Relaxed structures from a DFT study of the O vacancy at the prismatic stacking fault on (11-20) in ZnO (P63mc)

They can include metastable forms and reference structures, such as a clean host or a free molecule. Learned potentials proposed many of the starting structures, and made any amorphous part.

A guest at one site (O119Zn120), relaxed in r2SCAN:
239
Lattice="10.4233 0 0 0 11.2085 0 -2.6058 0 24.4823" pbc="T T T"
O 3.224 0.945 0.613
Zn 0.013 0.945 0.662
Zn 5.204 0.931 0.675
O 8.449 0.943 0.669
Zn 2.608 4.649 0.651
O 0.628 4.668 0.678
O 5.839 4.667 0.673
Zn 7.822 4.668 0.678
Zn 0.005 6.538 0.679
O 3.227 6.533 0.656
Zn 5.208 6.537 0.678
O 8.446 6.538 0.682
O 0.621 10.278 0.685
Zn 2.598 10.282 0.674
O 5.844 10.277 0.687
Zn 7.827 10.28 0.682
Zn 2.607 1.87 2.25
O 0.628 1.868 2.292
O 5.839 1.866 2.287
Zn 7.823 1.868 2.294
Zn 0.002 3.738 2.3
O 3.235 3.739 2.285
Zn 5.214 3.737 2.297
O 8.445 3.738 2.302
O 0.629 7.47 2.301
Zn 2.608 7.464 2.285
O 5.837 7.467 2.298
Zn 7.817 7.47 2.301
Zn 0 9.338 2.3
O 3.232 9.34 2.284
Zn 5.214 9.338 2.3
O 8.443 9.34 2.301
Zn 0.004 0.934 3.912
O 3.229 0.941 3.886
Zn 5.21 0.934 3.91
O 8.446 0.936 3.915
O 0.628 4.667 3.92
Zn 2.608 4.667 3.908
O 5.839 4.666 3.918
Zn 7.82 4.671 3.921
Zn 0.002 6.537 3.92
O 3.232 6.54 3.912
Zn 5.212 6.535 3.92
O 8.445 6.54 3.922
O 0.628 10.271 3.92
Zn 2.608 10.276 3.908
O 5.837 10.273 3.919
Zn 7.818 10.276 3.92
O 0.629 1.861 5.537
Zn 2.61 1.866 5.519
O 5.838 1.861 5.534
Zn 7.82 1.869 5.537
Zn 0.003 3.731 5.54
O 3.233 3.738 5.533
Zn 5.213 3.731 5.538
O 8.446 3.739 5.542
O 0.628 7.468 5.542
Zn 2.608 7.475 5.534
O 5.839 7.468 5.54
Zn 7.82 7.475 5.542
Zn 0.002 9.338 5.54
O 3.233 9.346 5.532
Zn 5.213 9.337 5.54
O 8.445 9.345 5.541
O 3.234 0.944 7.148
Zn 0.003 0.924 7.155
Zn 5.212 0.924 7.152
O 8.447 0.943 7.159
O 0.63 4.66 7.161
Zn 2.608 4.677 7.151
O 5.841 4.66 7.158
Zn 7.819 4.679 7.157
Zn 0.002 6.527 7.158
O 3.234 6.546 7.156
Zn 5.212 6.527 7.156
O 8.447 6.546 7.162
O 0.629 10.265 7.162
Zn 2.607 10.284 7.151
O 5.841 10.265 7.16
Zn 7.819 10.284 7.158
O 0.64 1.855 8.778
Zn 2.618 1.874 8.783
O 5.851 1.856 8.773
Zn 7.83 1.875 8.791
Zn 0.013 3.726 8.792
O 3.245 3.745 8.772
Zn 5.223 3.726 8.789
O 8.458 3.745 8.776
O 0.64 7.461 8.779
Zn 2.618 7.479 8.788
O 5.851 7.461 8.775
Zn 7.83 7.481 8.792
Zn 0.013 9.332 8.794
Zn 5.223 9.331 8.79
O 3.245 9.351 8.773
O 8.457 9.351 8.777
Zn 0.03 0.969 10.386
O 3.267 0.995 10.385
Zn 5.24 0.968 10.379
O 8.481 0.996 10.39
O 0.663 4.607 10.39
Zn 2.635 4.634 10.377
O 5.875 4.608 10.386
Zn 7.847 4.635 10.38
Zn 0.03 6.569 10.383
O 3.269 6.596 10.385
Zn 5.241 6.569 10.378
O 8.481 6.597 10.388
O 0.663 10.215 10.392
Zn 2.635 10.241 10.377
O 5.875 10.215 10.386
Zn 7.847 10.243 10.38
O 0.662 0.994 12.263
Zn 2.634 0.966 12.261
O 5.875 0.995 12.252
Zn 7.848 0.967 12.264
Zn 0.03 4.633 12.265
O 3.269 4.606 12.251
Zn 5.241 4.634 12.259
O 8.481 4.607 12.253
O 0.663 6.596 12.257
Zn 2.635 6.568 12.258
O 5.875 6.596 12.251
Zn 7.847 6.569 12.261
Zn 0.029 10.241 12.265
O 3.269 10.213 12.25
Zn 5.241 10.241 12.259
O 8.48 10.214 12.253
Zn 2.617 3.725 13.848
Zn 7.831 3.724 13.849
Zn 5.223 7.48 13.846
Zn 2.617 9.331 13.847
Zn 7.829 9.331 13.85
Zn 0.014 1.871 13.869
O 3.244 1.854 13.868
Zn 5.223 1.874 13.851
O 8.459 1.855 13.869
O 0.639 3.743 13.87
O 5.852 3.744 13.862
Zn 0.012 7.48 13.854
O 3.245 7.461 13.862
O 8.458 7.462 13.863
O 0.639 9.352 13.871
O 5.851 9.35 13.862
O 0.626 0.946 15.512
Zn 2.604 0.925 15.49
O 5.842 0.942 15.482
Zn 7.821 0.924 15.491
Zn 0.002 4.676 15.492
O 3.235 4.659 15.478
Zn 5.213 4.679 15.48
O 8.448 4.66 15.478
O 0.628 6.546 15.486
Zn 2.606 6.526 15.48
O 5.841 6.546 15.476
Zn 7.819 6.527 15.482
Zn 0.002 10.284 15.493
O 3.233 10.266 15.478
Zn 5.211 10.284 15.481
O 8.448 10.265 15.479
Zn 0.002 1.872 17.147
O 3.234 1.863 17.108
Zn 5.217 1.87 17.104
O 8.446 1.865 17.106
O 0.63 3.741 17.111
Zn 2.608 3.734 17.099
O 5.839 3.741 17.095
Zn 7.82 3.734 17.098
Zn 0.003 7.467 17.112
O 3.231 7.464 17.097
Zn 5.212 7.473 17.096
O 8.447 7.467 17.097
O 0.627 9.342 17.113
Zn 2.609 9.334 17.096
O 5.837 9.343 17.096
Zn 7.818 9.335 17.098
Zn 2.598 0.93 18.722
O 5.844 0.944 18.729
Zn 7.83 0.944 18.736
Zn 0.002 4.649 18.747
O -1.977 4.666 18.72
O 3.233 4.665 18.723
Zn 5.216 4.669 18.719
O 0.621 6.534 18.741
Zn 2.602 6.535 18.719
O 5.84 6.539 18.716
Zn 7.822 6.536 18.72
O -1.984 10.277 18.713
Zn -0.008 10.283 18.724
O 3.239 10.276 18.71
Zn 5.221 10.281 18.716
O 0.618 0.946 18.784
Zn 5.166 1.862 20.341
Zn 2.597 3.729 20.335
O 5.844 3.716 20.327
Zn 7.831 3.71 20.33
O -1.978 7.486 20.33
Zn 0 7.513 20.347
O 3.232 7.49 20.328
Zn 5.215 7.485 20.327
Zn 2.597 9.353 20.328
O 5.843 9.354 20.342
Zn 7.829 9.357 20.347
O 3.186 1.844 20.371
O -1.916 1.856 20.35
O 0.618 3.673 20.353
O 0.617 9.392 20.372
Zn 0.072 1.762 20.519
Zn 2.361 0.936 21.94
O 5.836 0.935 21.94
Zn 7.793 0.935 21.94
O -1.983 4.672 21.94
Zn -0.006 4.67 21.94
O 3.239 4.675 21.94
Zn 5.221 4.666 21.94
O 0.63 6.534 21.94
Zn 2.609 6.541 21.94
O 5.836 6.537 21.94
Zn 7.816 6.538 21.94
O -1.917 10.306 21.94
O 3.185 10.332 21.94
Zn 5.165 10.296 21.94
Zn 0.07 10.496 21.94
Zn 0.071 1.762 23.36
O 3.186 1.845 23.508
O -1.916 1.857 23.53
Zn 5.165 1.861 23.539
O 0.618 3.672 23.526
Zn 2.597 3.73 23.545
O -1.978 7.486 23.55
Zn 0 7.512 23.533
O 0.617 9.392 23.508
O 5.843 9.353 23.538
Zn 7.829 9.358 23.534
O 5.844 3.716 23.553
Zn 7.831 3.711 23.551
O 3.232 7.49 23.551
Zn 5.215 7.484 23.553
Zn 2.597 9.353 23.552

A guest at one site (O119Zn120), relaxed in r2SCAN:
239
Lattice="10.4233 0 0 0 11.2085 0 -2.6058 0 24.4823" pbc="T T T"
Zn 2.678 4.565 0.498
O 3.224 0.986 0.644
O 5.793 4.647 0.644
Zn 5.204 0.947 0.688
O 8.45 0.948 0.674
Zn 0.013 0.952 0.67
O 0.69 4.66 0.667
Zn 7.772 4.664 0.675
Zn 0.014 6.514 0.687
O 3.224 6.475 0.663
Zn 5.204 6.532 0.681
O 8.451 6.518 0.689
O 0.628 10.289 0.686
Zn 2.607 10.315 0.669
O 5.839 10.293 0.688
Zn 7.822 10.287 0.689
O 3.224 3.748 2.232
O 0.622 1.872 2.304
Zn 2.599 1.876 2.293
O 5.845 1.871 2.305
Zn 7.827 1.874 2.301
Zn 0.013 3.747 2.281
Zn 5.205 3.734 2.294
O 8.45 3.746 2.287
O 0.629 7.47 2.297
Zn 2.608 7.452 2.27
O 5.839 7.469 2.292
Zn 7.823 7.471 2.297
Zn 0.006 9.34 2.298
O 3.227 9.336 2.275
Zn 5.208 9.339 2.296
O 8.447 9.341 2.301
Zn 0 0.932 3.919
O 3.233 0.935 3.903
Zn 5.215 0.931 3.919
O 8.444 0.936 3.92
O 0.628 4.67 3.911
Zn 2.608 4.673 3.869
O 5.84 4.668 3.906
Zn 7.823 4.671 3.912
Zn 0.002 6.54 3.918
O 3.236 6.542 3.905
Zn 5.214 6.539 3.916
O 8.445 6.542 3.921
O 0.629 10.272 3.92
Zn 2.609 10.268 3.904
O 5.837 10.269 3.917
Zn 7.818 10.274 3.92
O 0.629 1.864 5.539
Zn 2.609 1.872 5.527
O 5.838 1.865 5.539
Zn 7.819 1.872 5.539
Zn 0.005 3.734 5.531
O 3.23 3.745 5.505
Zn 5.211 3.735 5.529
O 8.447 3.741 5.535
O 0.629 7.468 5.54
Zn 2.609 7.472 5.528
O 5.84 7.467 5.538
Zn 7.821 7.475 5.541
Zn 0.003 9.338 5.54
O 3.233 9.344 5.531
Zn 5.213 9.336 5.539
O 8.446 9.345 5.541
Zn 2.609 4.676 7.134
Zn 2.607 10.284 7.149
Zn 0.002 0.925 7.155
O 3.234 0.945 7.15
Zn 5.212 0.924 7.154
O 8.447 0.943 7.159
O 0.631 4.659 7.155
O 5.84 4.659 7.152
Zn 7.819 4.679 7.152
Zn 0.003 6.526 7.155
O 3.235 6.545 7.151
Zn 5.212 6.527 7.153
O 8.448 6.546 7.16
O 0.63 10.266 7.16
O 5.841 10.266 7.158
Zn 7.819 10.285 7.157
O 0.64 1.858 8.775
Zn 2.618 1.877 8.784
O 5.851 1.858 8.773
Zn 7.83 1.877 8.789
Zn 0.014 3.728 8.787
O 3.244 3.748 8.762
Zn 5.223 3.728 8.785
O 8.458 3.747 8.773
O 0.64 7.46 8.776
Zn 2.618 7.478 8.783
O 5.852 7.46 8.772
Zn 7.83 7.48 8.79
Zn 0.013 9.33 8.79
O 3.245 9.35 8.77
Zn 5.223 9.33 8.788
O 8.458 9.35 8.775
Zn 0.03 0.967 10.379
O 3.269 0.995 10.382
Zn 5.241 0.967 10.377
O 8.481 0.995 10.386
O 0.664 4.607 10.388
Zn 2.636 4.635 10.371
O 5.875 4.607 10.383
Zn 7.848 4.635 10.378
Zn 0.03 6.569 10.38
O 3.269 6.596 10.382
Zn 5.241 6.569 10.376
O 8.481 6.597 10.386
O 0.664 10.214 10.387
Zn 2.635 10.241 10.374
O 5.875 10.214 10.384
Zn 7.847 10.241 10.378
O 5.875 0.994 12.249
O 3.268 4.606 12.247
O 5.875 6.596 12.249
O 3.269 10.213 12.248
O 0.663 0.995 12.253
Zn 2.635 0.967 12.256
Zn 7.847 0.967 12.259
Zn 0.031 4.636 12.264
Zn 5.241 4.635 12.257
O 8.482 4.608 12.251
O 0.664 6.597 12.253
Zn 2.636 6.568 12.256
Zn 7.848 6.569 12.259
Zn 0.03 10.241 12.261
Zn 5.241 10.241 12.257
O 8.481 10.214 12.251
Zn 5.224 1.877 13.846
Zn 2.618 3.728 13.848
Zn 5.224 7.479 13.845
Zn 2.618 9.33 13.845
Zn 7.83 9.33 13.847
Zn 0.013 1.877 13.852
O 3.246 1.857 13.86
O 8.458 1.858 13.862
O 0.639 3.748 13.873
O 5.852 3.747 13.862
Zn 7.831 3.728 13.851
Zn 0.013 7.478 13.852
O 3.246 7.46 13.86
O 8.458 7.46 13.862
O 0.64 9.35 13.866
O 5.852 9.349 13.86
O 0.629 0.945 15.485
Zn 2.607 0.924 15.479
O 5.841 0.943 15.476
Zn 7.82 0.925 15.482
Zn 0.004 4.676 15.501
O 3.234 4.659 15.482
Zn 5.213 4.678 15.483
O 8.449 4.659 15.482
O 0.63 6.545 15.484
Zn 2.607 6.527 15.48
O 5.842 6.545 15.475
Zn 7.821 6.526 15.482
Zn 0.002 10.284 15.486
O 3.235 10.265 15.475
Zn 5.213 10.284 15.478
O 8.448 10.266 15.476
Zn 0.003 1.871 17.108
O 3.233 1.865 17.095
Zn 5.213 1.872 17.096
O 8.447 1.863 17.097
O 0.625 3.745 17.13
Zn 2.606 3.735 17.105
O 5.841 3.741 17.1
Zn 7.823 3.734 17.106
Zn 0.004 7.472 17.107
O 3.235 7.466 17.096
Zn 5.215 7.475 17.094
O 8.447 7.468 17.096
O 0.628 9.344 17.104
Zn 2.607 9.336 17.095
O 5.84 9.345 17.094
Zn 7.821 9.337 17.097
O 0.628 0.935 18.732
Zn 2.609 0.931 18.716
O 5.838 0.935 18.715
Zn 7.818 0.931 18.717
O -1.977 4.67 18.725
O 3.235 4.667 18.728
Zn 5.218 4.671 18.723
O 0.63 6.542 18.731
Zn 2.609 6.538 18.719
O 5.84 6.542 18.715
Zn 7.82 6.539 18.718
O -1.976 10.271 18.716
Zn 0.003 10.268 18.731
O 3.232 10.269 18.717
Zn 5.212 10.274 18.715
Zn 0.002 4.673 18.766
O -1.983 1.872 20.332
Zn -0.006 1.876 20.343
O 3.24 1.871 20.329
Zn 5.222 1.874 20.334
Zn 2.599 3.733 20.34
O 5.845 3.746 20.348
O -1.977 7.47 20.338
O 3.234 7.469 20.342
Zn 5.217 7.471 20.338
Zn 2.603 9.339 20.338
O 5.841 9.341 20.334
Zn 7.823 9.34 20.338
O 0.619 3.748 20.403
Zn 7.831 3.747 20.355
Zn 0.003 7.451 20.365
O 0.622 9.336 20.36
Zn 2.598 0.947 21.946
O 5.845 6.518 21.946
Zn 7.832 6.513 21.948
O -1.977 10.288 21.949
O 3.234 10.293 21.947
Zn 5.216 10.287 21.946
O 5.844 0.948 21.961
O 0.618 0.986 21.991
Zn 7.831 0.952 21.966
O 3.187 4.647 21.99
O -1.915 4.659 21.969
Zn 5.167 4.664 21.959
O 0.619 6.475 21.972
Zn 2.598 6.532 21.953
Zn 0.001 10.315 21.966
Zn 0.072 4.564 22.138
O -1.916 1.9 23.559
O 3.186 1.926 23.559
Zn 5.166 1.89 23.559
Zn 0.071 2.09 23.559
Zn 2.362 3.738 23.558
O 5.838 3.738 23.559
Zn 7.794 3.738 23.559
O -1.982 7.475 23.559
Zn -0.005 7.472 23.559
O 3.24 7.478 23.558
Zn 5.222 7.468 23.559
O 0.631 9.336 23.559
Zn 2.611 9.344 23.558
O 5.837 9.339 23.559
Zn 7.817 9.341 23.559
